Relaxed structures: amorphous SiO2/HfO2 with an oxide layer of 75% Bi and 25% Th

Each slab has the added oxide between SiO2 below and HfO2 above. Learned potentials melted, quenched and relaxed it. DFT then relaxed only its middle, for up to 12 steps.

A slab (Bi6Hf24O109Si24Th2), relaxed in r2SCAN:
165
Lattice="10.5 0 0 0 10.5 0 0 0 30" pbc="T T F"
O 0.84 8.941 5.313
O 9.098 7.178 5.555
O 5.346 7.885 5.632
O 3.725 9.862 5.576
O 8.989 4.465 5.817
O 6.382 10.398 5.766
O 1.665 0.791 5.879
O 8.192 1.866 5.972
O 2.261 3.598 6.044
O 4.191 5.452 6.008
O 6.791 5.821 6.032
Si 2.143 9.735 6.017
Si 9.937 8.491 6.092
Si 5.168 9.394 6.199
O 8.937 9.77 6.181
Si 8.383 5.905 6.302
Si 5.375 6.476 6.43
Si 7.77 0.373 6.48
Si 1.586 2.216 6.642
Si 9.028 3.075 6.669
O 0.037 2.566 6.848
Si 2.922 4.879 6.836
O 1.899 6.135 7.075
O 2.336 8.826 7.378
O 10.449 7.977 7.546
O 5.347 9.317 7.828
O 8.534 5.994 7.927
Si 1.474 7.513 7.854
O 2.355 1.893 8.028
O 5.153 6.781 8.027
O 7.542 0.557 8.076
O 8.458 3.424 8.167
O 3.437 4.273 8.267
Si 5.214 8.133 8.943
Si 8.52 4.809 9.037
Si 2.932 2.97 9.081
Si 8.072 1.144 9.542
O 1.34 7.366 9.461
O 9.58 1.85 9.829
O 3.843 8.238 9.759
O 4.117 2.301 9.938
O 9.867 4.509 9.891
O 6.85 2.098 10.034
O 1.622 3.29 10.034
O 7.294 5.044 10.018
O 6.407 8.091 10.025
Si 10.476 3.09 10.437
O 8.151 10.372 10.521
Si 5.467 2.308 10.863
Si 0.784 7.706 10.967
O 10.029 8.706 11.151
Si 3.532 7.763 11.276
O 5.497 3.824 11.456
Si 6.749 4.856 11.535
O 3.381 6.189 11.486
Si 6.312 7.882 11.642
O 0.513 6.306 11.672
O 2.103 8.459 11.675
Si 8.818 9.6 11.778
O 5.347 1.157 11.991
O 0.185 3.092 12.038
O 6.323 6.329 12.025
O 4.81 8.385 12.14
O 7.542 8.673 12.325
Th 1.906 4.808 12.417
O 7.811 4.274 12.574
O 9.208 0.051 13.006
Bi 6.402 0.702 13.794
Bi 2.832 10.201 13.818
O 3.647 4.294 13.863
O 2.776 1.833 14.149
Bi 10.227 1.739 14.223
O 1.341 6.007 14.243
O 8.156 2.212 14.499
O 5.494 2.445 14.461
Si 3.935 2.874 14.598
Hf 7.916 4.281 14.553
O 8.97 6.167 14.635
O 10.166 4.046 14.882
O 6.295 5.448 15.003
Si 10.499 5.653 15.042
O 4.585 10.084 14.971
O 1.41 9.736 15.235
Bi 4.393 5.638 15.821
O 6.697 8.753 16.042
O 3.808 3.293 16.19
O 3.223 7.983 16.42
O 10.148 1.406 16.488
O 0.191 6.436 16.487
Th 8.024 7.079 16.639
Hf 1.154 8.301 16.611
O 8.071 4.484 16.664
O 9.559 8.893 16.697
Bi 8.437 0.238 16.757
Hf 4.893 9.068 16.772
O 5.638 6.688 17.385
O 5.112 0.457 17.57
Hf 4.165 2.594 18.064
O 6.097 3.228 18.076
Si 7.558 3.873 18.068
Bi 0.399 3.085 18.157
O 2.358 1.696 18.416
O 1.35 8.595 18.52
O 8.7 2.824 18.578
O 3.289 4.232 18.744
O 7.709 8.013 18.747
O 7.76 0.49 18.835
O 7.568 5.258 19
O 5.15 8.771 19.08
Hf 5.977 6.851 19.38
Hf 5.795 0.107 19.459
O 0.039 4.617 19.742
O 0.223 1.783 19.893
O 4.436 1.476 19.955
Hf 2.361 1.447 20.405
Hf 8.816 1.463 20.412
O 4.691 5.867 20.375
Hf 0.97 8.478 20.414
Hf 2.925 5.098 20.538
O 9.845 7.151 20.548
O 9.864 9.857 20.491
Hf 8.915 5.165 20.612
Hf 8.392 8.554 20.565
O 7.988 3.242 21.016
O 1.987 6.793 21.003
O 2.208 3.287 21.124
O 7.285 6.793 21.057
O 2.022 10.116 21.052
O 7.17 10.28 21.055
O 3.362 1.494 22.718
O 8.611 1.505 22.709
O 3.364 5 22.716
O 8.614 4.991 22.709
O 3.361 8.496 22.717
O 8.609 8.492 22.708
O 0.837 1.498 22.903
O 6.085 1.498 22.904
O 0.84 4.999 22.908
O 6.088 4.997 22.902
O 0.835 8.498 22.903
O 6.083 8.498 22.904
Hf 1.957 3.247 23.2
Hf 7.208 3.247 23.195
Hf 1.956 6.748 23.201
Hf 7.203 6.747 23.191
Hf 1.954 10.247 23.199
Hf 7.2 10.248 23.192
Hf 4.622 1.496 24.299
Hf 9.869 1.497 24.293
Hf 4.625 4.995 24.297
Hf 9.869 4.995 24.295
Hf 4.619 8.495 24.3
Hf 9.867 8.495 24.292
O 0.522 3.245 24.723
O 3.333 3.249 24.669
O 5.775 3.246 24.722
O 8.58 3.249 24.67
O 0.519 6.748 24.725
O 3.331 6.749 24.673
O 5.773 6.746 24.721
O 8.579 6.744 24.661
O 0.517 10.247 24.721
O 3.328 10.246 24.671
O 5.771 10.247 24.724
O 8.577 10.248 24.657

A slab (Bi6Hf24O109Si24Th2), relaxed in r2SCAN:
165
Lattice="10.5 0 0 0 10.5 0 0 0 30" pbc="T T F"
O 9.739 0.756 5.299
O 1.187 9.284 5.429
O 9.006 8.667 5.627
O 8.738 3.546 5.726
O 8.251 6.157 5.71
Si 10.173 9.781 5.885
O 3.973 8.956 6.028
O 6.047 0.08 6.144
O 2.245 6.961 6.086
Si 9.345 2.083 6.21
O 5.645 2.652 6.236
O 3.972 4.904 6.235
O 6.487 8.022 6.297
Si 2.411 8.58 6.301
Si 8.047 7.609 6.424
Si 8.325 4.835 6.648
Si 5.438 9.182 6.703
O 3.032 2.526 6.753
Si 6.451 1.424 6.948
O 0.265 2.458 6.876
Si 4.377 3.445 6.867
Si 2.793 5.747 7.014
O 8.058 1.578 7.07
Si 1.647 2.975 7.508
O 1.712 4.614 7.486
O 6.914 4.845 7.494
O 10.213 9.863 7.506
O 9.506 5.06 7.76
O 2.159 9.079 7.836
O 8.411 7.379 8.033
O 3.34 6.514 8.327
O 5.422 9.258 8.347
O 4.755 3.789 8.427
O 0.404 7.352 8.43
O 5.941 1.275 8.481
Si 0.667 8.96 8.45
Si 9.608 6.411 8.658
O 1.731 2.239 8.937
Si 6.05 4.673 8.875
Si 5.284 0.07 9.351
O 5.582 6.033 9.559
O 7.214 3.964 9.829
Si 4.013 6.404 9.771
O 3.789 0.595 9.858
O 0.447 9.333 9.995
O 9.917 3.07 10.084
O 9.595 6.106 10.24
Si 0.89 2.357 10.331
O 3.303 5.186 10.574
O 6.141 0.005 10.741
O 3.923 7.752 10.665
Si 8.402 3.344 10.759
Si 3.58 1.682 11.08
O 2.323 2.729 11.115
O 0.471 1.062 11.165
O 5.047 2.349 11.319
O 7.747 2.014 11.418
Si 0.193 10.001 11.441
Si 6.299 1.321 11.73
Si 9.943 5.541 11.734
O 0.946 4.857 11.813
O 8.803 4.375 11.959
Si 2.579 5.061 12.023
O 9.27 9.785 12.133
Si 3.997 7.517 12.296
O 3.287 0.851 12.47
O 1.333 9.481 12.491
O 2.699 6.589 12.661
O 5.392 6.861 12.7
O 9.789 6.628 12.891
O 3.35 4.134 13.111
O 3.844 8.913 13.083
Si 2.677 10.008 13.175
O 6.12 1.007 13.291
Bi 5.817 5.174 13.91
Bi 8.481 10.207 14.038
Th 4.247 1.782 14.741
O 7.384 6.368 14.746
O 2.567 10.489 14.708
O 10.107 0.726 14.971
Bi 1.805 4.673 14.967
Bi 9.415 6.463 14.964
O 9.362 8.586 15.124
O 10.459 3.633 15.272
O 5.881 3.115 15.415
O 4.745 6.122 15.513
O 2.912 3.118 15.711
Bi 5.927 7.906 16.087
Bi 0.744 9.752 16.051
Hf 9.895 2.375 16.619
O 5.054 0.913 16.776
O 1.865 5.803 16.808
O 8.191 1.049 16.862
Hf 6.67 2.422 17.081
O 8.257 3.653 17.087
O 0.9 1.054 17.26
O 4.263 8.209 17.349
O 6.564 6.481 17.539
Th 4.121 5.929 17.924
O 9.617 6.012 18.087
O 9.944 9.478 18.108
O 0.032 3.435 18.307
O 6.012 3.913 18.428
O 6.467 9.193 18.385
Hf 7.844 5.289 18.518
Hf 0.934 5.358 18.524
O 2.787 4.192 18.581
Hf 4.752 10.464 18.558
O 2.774 9.913 18.714
Hf 8.2 10.299 18.708
O 6.645 1.292 18.986
Hf 0.845 0.113 19.16
O 2.103 6.844 19.217
O 9.466 1.112 19.568
O 4.296 1.731 19.648
O 4.64 7.048 19.866
O 7.545 6.449 20.093
O 1.315 1.749 20.236
Hf 6.076 2.872 20.167
Hf 10.018 2.902 20.184
Hf 2.868 3.062 20.165
O 8.077 3.743 20.239
Hf 6.433 8.021 20.198
Hf 2.942 8.353 20.159
O 4.702 9.528 20.527
O 1.019 4.349 20.576
O 7.887 9.508 20.551
O 4.583 4.127 20.701
O 1.203 9.356 20.66
O 2.852 3.028 22.278
O 6.34 3.025 22.282
O 9.827 3.027 22.276
O 2.862 8.279 22.271
O 6.352 8.276 22.276
O 9.842 8.278 22.274
O 2.847 0.307 22.465
O 6.346 0.307 22.474
O 9.843 0.305 22.467
O 2.85 5.554 22.475
O 6.346 5.556 22.48
O 9.844 5.553 22.474
Hf 1.094 4.447 22.759
Hf 4.597 4.441 22.767
Hf 8.091 4.441 22.765
Hf 1.096 9.696 22.751
Hf 4.598 9.692 22.755
Hf 8.093 9.691 22.758
Hf 2.844 1.777 23.86
Hf 6.342 1.778 23.867
Hf 9.839 1.779 23.859
Hf 2.853 7.032 23.859
Hf 6.35 7.032 23.866
Hf 9.848 7.03 23.86
O 1.086 3.077 24.226
O 4.591 3.075 24.244
O 8.085 3.075 24.242
O 1.103 8.33 24.223
O 4.603 8.329 24.235
O 8.098 8.328 24.237
O 1.093 0.637 24.277
O 4.589 0.632 24.282
O 8.094 0.632 24.285
O 1.099 5.89 24.283
O 4.597 5.887 24.291
O 8.101 5.885 24.289

A slab (Bi6Hf24O109Si24Th2), relaxed in r2SCAN:
165
Lattice="10.5 0 0 0 10.5 0 0 0 30" pbc="T T F"
O 0.157 7.94 5.435
O 8.508 2.124 5.467
O 2.84 7.321 5.517
O 8 7.351 5.478
O 0.565 1.267 5.622
O 2.162 9.77 5.631
O 5.884 2.443 5.707
O 5.411 6.386 5.682
O 3.276 1.653 5.838
O 7.429 4.682 5.835
O 9.048 9.944 5.833
Si 1.643 8.293 6.014
Si 9.534 1 6.1
Si 7.337 3.072 6.141
Si 9.2 8.319 6.084
Si 1.981 0.748 6.247
Si 6.974 6.236 6.154
Si 3.934 6.487 6.377
O 3.195 5.057 6.602
Si 4.66 1.943 6.657
O 4.979 0.571 7.472
O 1.437 8.235 7.611
O 9.583 1.3 7.704
O 7.467 2.858 7.749
O 4.41 3.12 7.746
O 9.196 7.953 7.687
O 7.012 6.582 7.755
O 4.149 7.168 7.818
O 1.915 0.639 7.892
Si 3.121 4.091 7.889
O 1.792 3.168 8.021
O 7.395 0.229 8.319
Si 8.22 1.629 8.507
Si 5.835 0.018 8.725
Si 8.152 7.243 8.715
Si 1.863 1.843 8.984
O 5.635 8.966 8.953
Si 4.372 8.036 9.131
Si 1.663 8.28 9.201
O 3.363 4.797 9.327
O 8.994 5.93 9.311
O 3.112 9.013 9.425
O 1.847 6.798 9.857
O 5.584 0.918 10.042
O 0.553 1.845 9.971
O 8.316 2.034 10.028
O 7.781 8.108 9.997
O 3.036 1.646 10.061
O 0.568 9.031 10.101
Si 3.134 5.959 10.427
O 4.441 7.015 10.386
O 0.151 4.282 10.697
Si 9.358 5.276 10.723
Si 0.369 2.793 11.291
O 8.071 4.377 11.271
Si 8.12 2.76 11.435
Si 5.667 0.988 11.645
Si 2.693 1.343 11.635
Si 0.528 9.493 11.671
O 9.743 6.418 11.79
O 3.079 5.504 11.941
O 9.529 10.054 11.905
O 1.843 10.469 11.874
O 6.758 2.152 12.093
Bi 7.925 8.664 12.055
O 9.543 2.455 12.193
O 1.735 2.566 12.16
O 6.065 10.037 12.197
O 4.196 1.388 12.26
O 0.727 8.261 12.74
Bi 4.604 4.574 13.222
Si 10.329 6.964 13.231
O 5.639 6.443 13.31
Th 4.466 8.436 13.38
O 8.909 7.314 13.944
O 0.782 5.962 14.073
O 3.508 10.02 14.294
O 2.969 7.36 14.633
O 6.554 4.471 14.747
O 6.371 8.549 14.714
O 3.209 4.78 14.763
Si 2.178 6.02 15.022
Hf 7.072 6.459 14.972
Bi 6.705 2.37 15.39
Bi 9.902 4.284 16.275
O 8.529 5.93 16.346
Bi 2.745 9.644 16.252
O 5.756 6.821 16.402
O 7.582 0.064 16.452
O 8.396 2.804 16.541
O 1.628 5.902 16.544
O 5.159 2.808 16.707
O 4.742 10.387 16.697
O 1.842 0.865 16.808
Hf 6.337 9.145 16.752
Bi 4.93 5.066 17.452
O 7.271 7.963 18.198
Hf 4.845 1.339 18.336
O 6.846 5.016 18.33
O 10.101 4.972 18.25
Th 8.501 1.01 18.396
O 2.936 7.615 18.373
O 10.381 10.237 18.421
O 10.426 2.395 18.463
O 3.139 2.497 18.484
O 10.19 7.515 18.509
Hf 8.446 6.287 18.639
Hf 1.359 6.415 18.569
O 6.637 2.318 18.671
Hf 1.516 0.991 18.809
O 6.195 10.224 18.774
O 3.441 10.447 18.996
O 4.819 4.719 19.732
O 1.634 4.816 19.776
Hf 6.745 3.725 20.038
Hf 10.228 3.651 20.017
Hf 3.108 8.749 20.033
Hf 10.222 8.946 20.019
Hf 3.228 3.562 20.142
Hf 6.835 8.8 20.052
O 8.506 4.867 20.17
O 8.482 10.022 20.194
O 1.426 10.019 20.332
O 4.884 2.213 20.508
O 1.444 2.319 20.549
O 8.547 2.377 20.46
O 1.422 7.476 20.48
O 8.403 7.457 20.463
O 4.978 7.972 20.476
O 3.21 3.459 22.172
O 6.707 3.465 22.169
O 10.208 3.459 22.167
O 3.211 8.707 22.171
O 6.708 8.714 22.168
O 10.205 8.71 22.168
O 3.208 0.93 22.364
O 6.707 0.937 22.362
O 10.209 0.933 22.364
O 3.207 6.18 22.365
O 6.708 6.187 22.368
O 10.208 6.182 22.358
Hf 1.459 2.047 22.653
Hf 4.957 2.05 22.653
Hf 8.458 2.051 22.651
Hf 1.458 7.296 22.65
Hf 4.956 7.299 22.655
Hf 8.459 7.301 22.651
Hf 3.207 4.71 23.757
Hf 6.707 4.714 23.756
Hf 10.207 4.713 23.751
Hf 3.207 9.96 23.755
Hf 6.707 9.964 23.752
Hf 10.206 9.962 23.753
O 1.457 3.417 24.125
O 4.959 3.418 24.128
O 8.458 3.419 24.124
O 1.456 8.666 24.122
O 4.959 8.668 24.128
O 8.458 8.669 24.126
O 1.457 0.608 24.183
O 4.957 0.61 24.179
O 8.456 0.611 24.177
O 1.455 5.859 24.179
O 4.955 5.86 24.183
O 8.461 5.861 24.178

A slab (Bi6Hf24O109Si24Th2), relaxed in r2SCAN:
165
Lattice="10.5 0 0 0 10.5 0 0 0 30" pbc="T T F"
O 2.934 7.616 5.186
O 2.021 5.082 5.339
O 2.283 10.496 5.554
O 10.009 3.853 5.705
O 4.697 5.555 5.744
Si 3.159 6.142 5.87
O 1.854 2.555 5.959
O 7.084 4.106 5.96
Si 1.091 3.98 6.138
Si 2.674 8.983 6.067
O 6.705 0.15 6.318
Si 2.622 1.268 6.537
O 4.266 1.364 6.525
O 9.384 10.019 6.514
Si 8.585 3.684 6.551
Si 6.032 5.204 6.634
O 4.204 9.258 6.645
Si 5.177 0.056 6.924
O 8.49 2.088 6.895
O 6.965 6.523 6.887
O 1.292 8.655 6.899
Si 8.154 0.487 7.045
O 9.471 7.399 7.117
Si 10.236 8.835 7.31
O 2.877 6.383 7.457
O 1.141 4.42 7.704
O 8.774 4.814 7.731
Si 8.352 6.4 7.75
O 2.164 1.002 8.097
O 5.543 4.683 8.107
Si 2.068 5.465 8.52
O 5.476 10.496 8.487
O 8.065 0.122 8.623
O 10.206 9.215 8.891
O 8.061 6.923 9.238
O 3.206 4.65 9.34
Si 4.781 4.925 9.542
O 1.101 6.259 9.534
Si 2.328 0.931 9.741
Si 9.159 10.163 9.7
Si 5.191 0.076 10.033
O 4.966 6.454 10.074
O 3.883 1.022 10.173
O 1.47 2.195 10.282
O 9.761 0.876 10.501
O 5.091 9.015 10.492
O 1.877 10.071 10.514
O 5.328 3.971 10.741
Si 8.355 7.599 10.67
O 9.566 3.439 10.752
O 8.446 9.184 10.762
O 6.357 0.792 10.877
Si 0.029 2.195 11.038
Si 0.791 6.453 11.127
Si 5.43 7.574 11.129
O 9.653 6.831 11.267
O 7.006 7.256 11.51
O 1.688 7.695 11.601
Bi 8.191 4.697 11.762
Si 1.685 9.281 11.948
O 0.991 5.152 12.014
Si 5.071 3.774 12.375
Si 6.2 1.024 12.488
O 0.289 2.083 12.643
O 4.717 7.586 12.584
O 0.303 9.682 12.613
O 5.084 2.188 12.71
O 3.724 4.466 12.923
O 2.967 9.511 12.975
O 7.616 1.346 13.127
O 6.385 4.415 13.105
O 5.521 10.159 13.058
Si 4.451 8.992 13.38
O 9.148 4.975 13.619
Th 0.751 3.967 13.892
Th 9.505 0.354 14.002
O 1.781 5.918 14.904
O 8.078 9.233 14.859
Bi 3.775 5.242 14.952
O 4.768 8.688 14.957
O 9.718 2.584 15.145
O 2.689 3.312 15.204
Bi 7.591 4.858 15.332
O 0.601 10.287 15.408
O 6.441 6.572 15.621
Hf 6.74 8.486 15.963
Bi 3.999 10.421 16.306
O 8.975 6.148 16.705
O 0.522 4.247 16.849
Bi 0.763 6.348 16.912
Hf 9.498 2.637 17.141
Hf 2.272 3.086 17.169
O 5.922 9.992 17.191
O 8.759 0.701 17.253
O 7.677 3.524 17.27
O 3.341 4.839 17.395
O 2.976 9.02 17.427
Bi 0.209 10.073 17.397
O 0.807 1.654 17.48
O 3.688 1.686 17.729
O 7.818 8.251 17.801
Si 8.441 6.764 18.186
Hf 7.476 10.403 18.791
O 7.355 5.835 18.93
O 1.945 6.667 18.973
O 9.833 6.844 19.029
O 9.506 3.378 19.182
O 4.572 7.001 19.197
O 1.748 0.004 19.318
O 2.173 3.327 19.262
Hf 7.413 3.753 19.298
Hf 3.575 5.224 19.334
O 6.976 1.676 19.43
Hf 2.789 8.649 19.412
Hf 3.26 1.366 19.66
O 9.265 10.184 19.671
O 5.205 4.022 19.85
O 4.164 10.073 20.096
O 6.627 9.343 20.526
O 0.917 8.575 20.595
Hf 0.45 3.371 20.712
Hf 0.694 6.615 20.673
Hf 0.297 0.028 20.889
Hf 5.578 7.482 20.85
O 2.231 5.151 20.966
O 1.783 1.69 21.111
O 3.353 7.842 21.205
O 4.441 1.776 21.275
O 7.483 4.277 21.283
O 10.039 5.091 21.343
O 9.771 1.807 21.371
Hf 5.643 0.137 21.9
Hf 5.621 3.697 21.887
O 4.854 5.74 21.942
O 7.196 7.009 22.249
O 6.606 1.965 22.398
O 5.179 8.42 22.596
O 1.651 10.228 22.594
O 1.287 3.584 22.72
O 1.506 6.844 22.734
O 9.662 10.203 22.718
Hf 2.863 1.592 22.856
Hf 8.469 1.449 23.009
O 3.911 3.41 23.009
Hf 2.806 5.205 23.034
Hf 8.502 5.272 22.974
O 9.548 7.062 22.972
Hf 3.094 8.629 23.043
O 9.157 3.368 23.213
O 4.09 0.053 23.281
Hf 8.165 8.572 23.379
O 7.162 10.365 23.377
O 6.593 4.784 23.754
Hf 5.719 6.649 23.833
O 3.724 6.795 24.094
Hf 0.47 10.302 24.307
Hf 0.294 3.417 24.414
Hf 0.408 6.955 24.433
O 1.682 1.633 24.519
O 9.678 1.452 24.701
O 1.675 5.059 24.742
O 1.763 8.68 24.673
O 9.698 5.242 24.754
O 6.995 7.775 24.784
O 9.736 8.712 24.858

A slab (Bi6Hf24O109Si24Th2), relaxed in r2SCAN:
165
Lattice="10.5 0 0 0 10.5 0 0 0 30" pbc="T T F"
O 0.076 7.246 5.26
O 2.615 6.814 5.436
O 3.907 4.44 5.841
O 7.717 6.801 5.79
O 5.443 2.107 5.927
O 1.752 9.341 5.902
O 6.523 4.466 5.978
Si 1.427 7.761 6.012
O 3.986 0.092 6.086
O 5.176 6.732 6.079
Si 9.23 7.217 6.189
Si 3.738 6.014 6.269
O 6.92 10.473 6.272
Si 5.208 3.607 6.404
O 9.103 8.836 6.375
Si 6.545 5.991 6.545
Si 5.449 0.635 6.606
Si 2.524 10.424 6.834
Si 8.323 10.082 7.043
O 1.488 1.186 7.06
O 9.348 0.839 7.245
O 9.539 5.99 7.234
O 10.342 3.313 7.274
O 1.266 7.563 7.628
Si 0.108 1.765 7.754
O 3.376 6.123 7.854
O 5.057 3.62 8.02
Si 10.142 4.735 8.054
O 5.37 0.556 8.226
O 6.45 5.825 8.196
O 2.964 9.984 8.353
O 7.96 9.428 8.469
Si 2.001 6.512 8.625
O 1.083 5.178 8.665
Si 5.653 4.68 9.083
Si 4.172 0.146 9.231
O 9.137 4.482 9.303
O 0.192 1.756 9.373
O 3.621 1.505 9.924
O 6.635 3.804 10.03
O 4.487 5.16 10.114
O 2.336 7.157 10.051
Si 8.116 9.219 10.088
O 4.741 9.661 10.35
O 9.714 8.892 10.462
O 7.26 8 10.702
Si 9.556 4.793 10.834
O 7.696 0.082 10.892
Si 0.245 2.163 10.945
O 10.007 6.31 10.953
O 0.268 3.775 11.172
Si 3.149 1.737 11.444
O 1.574 1.537 11.597
Si 6.904 3.787 11.613
Si 10.085 7.786 11.601
Si 4.172 4.734 11.655
Si 2.514 7.274 11.659
O 9.514 1.623 11.792
O 3.564 3.241 11.866
O 8.303 4.573 11.864
Si 4.525 9.642 11.955
Si 8.063 1.022 12.163
O 6.984 2.28 12.177
O 3.129 5.846 12.188
O 1.095 7.828 12.204
O 3.546 8.382 12.196
O 5.675 4.607 12.347
O 3.858 0.594 12.373
Bi 6.941 7.62 12.829
O 9.104 7.966 12.875
O 5.814 9.431 12.857
O 8.091 0.415 13.644
Bi 4.86 2.49 14.549
O 1.383 3.465 14.808
O 3.971 4.364 14.759
O 7.527 8.423 14.839
Bi 9.341 9.622 14.832
O 1.904 6.153 15.009
Si 2.423 4.626 15.225
Bi 9.323 5.313 15.256
O 3.447 1.377 15.648
Bi 4.298 9.852 15.83
O 6.484 2.866 15.946
O 7.268 5.727 15.999
O 9.523 1.599 16.173
O 9.667 7.177 16.203
Hf 7.569 7.665 16.737
O 8.501 9.753 16.822
O 5.83 0.386 16.925
Hf 7.699 1.444 16.887
Th 1.134 2.503 16.923
O 2.361 4.515 16.884
O 9.889 4.345 16.956
O 2.597 9.272 17.025
O 5.696 8.319 17.142
Th 1.719 6.866 17.175
Bi 6.178 4.461 17.554
O 7.754 3.072 18.247
O 3.549 6.61 18.36
O 2.748 1.685 18.527
O 7.653 5.782 18.603
O 0.486 8.629 18.599
O 0.294 0.653 18.681
O 7.722 8.37 18.71
Hf 5.963 9.642 18.731
O 7.587 0.564 18.817
O 0.345 6.042 18.796
Hf 2.104 10.018 18.887
O 0.569 3.323 19.039
Hf 9.415 4.565 19.04
Hf 9.293 9.677 19.096
O 4.119 10.239 19.136
O 5.511 2.866 19.734
Hf 4.037 1.544 20.132
O 5.638 8.204 20.12
O 2.362 8.419 20.21
Hf 7.285 2.02 20.273
Hf 3.927 6.933 20.258
Hf 7.389 6.987 20.301
Hf 0.257 1.867 20.355
Hf 0.586 7.258 20.366
O 9.029 3.081 20.484
O 9.296 8.326 20.568
O 9.225 0.523 20.743
O 5.822 0.55 20.756
O 2.088 0.743 20.776
O 5.705 5.801 20.755
O 9.175 5.767 20.753
O 2.199 5.901 20.838
O 7.44 1.746 22.427
O 0.444 1.75 22.43
O 3.934 1.75 22.429
O 0.447 6.998 22.411
O 3.93 6.998 22.412
O 7.44 6.992 22.409
O 0.442 4.468 22.622
O 3.942 4.469 22.623
O 7.441 4.463 22.613
O 0.445 9.722 22.613
O 3.94 9.723 22.613
O 7.442 9.718 22.606
Hf 2.192 0.341 22.91
Hf 5.692 0.336 22.905
Hf 9.193 0.335 22.905
Hf 2.192 5.585 22.901
Hf 5.692 5.58 22.896
Hf 9.192 5.579 22.896
Hf 0.442 2.998 24.017
Hf 3.942 2.999 24.016
Hf 7.442 2.997 24.013
Hf 0.444 8.245 23.997
Hf 3.94 8.247 23.998
Hf 7.442 8.244 23.992
O 2.191 1.703 24.392
O 5.692 1.7 24.383
O 9.192 1.698 24.385
O 2.192 4.148 24.436
O 5.695 4.145 24.435
O 9.188 4.144 24.434
O 9.193 6.948 24.364
O 2.19 6.953 24.376
O 5.69 6.951 24.363
O 2.192 9.396 24.429
O 5.694 9.391 24.424
O 9.191 9.389 24.422
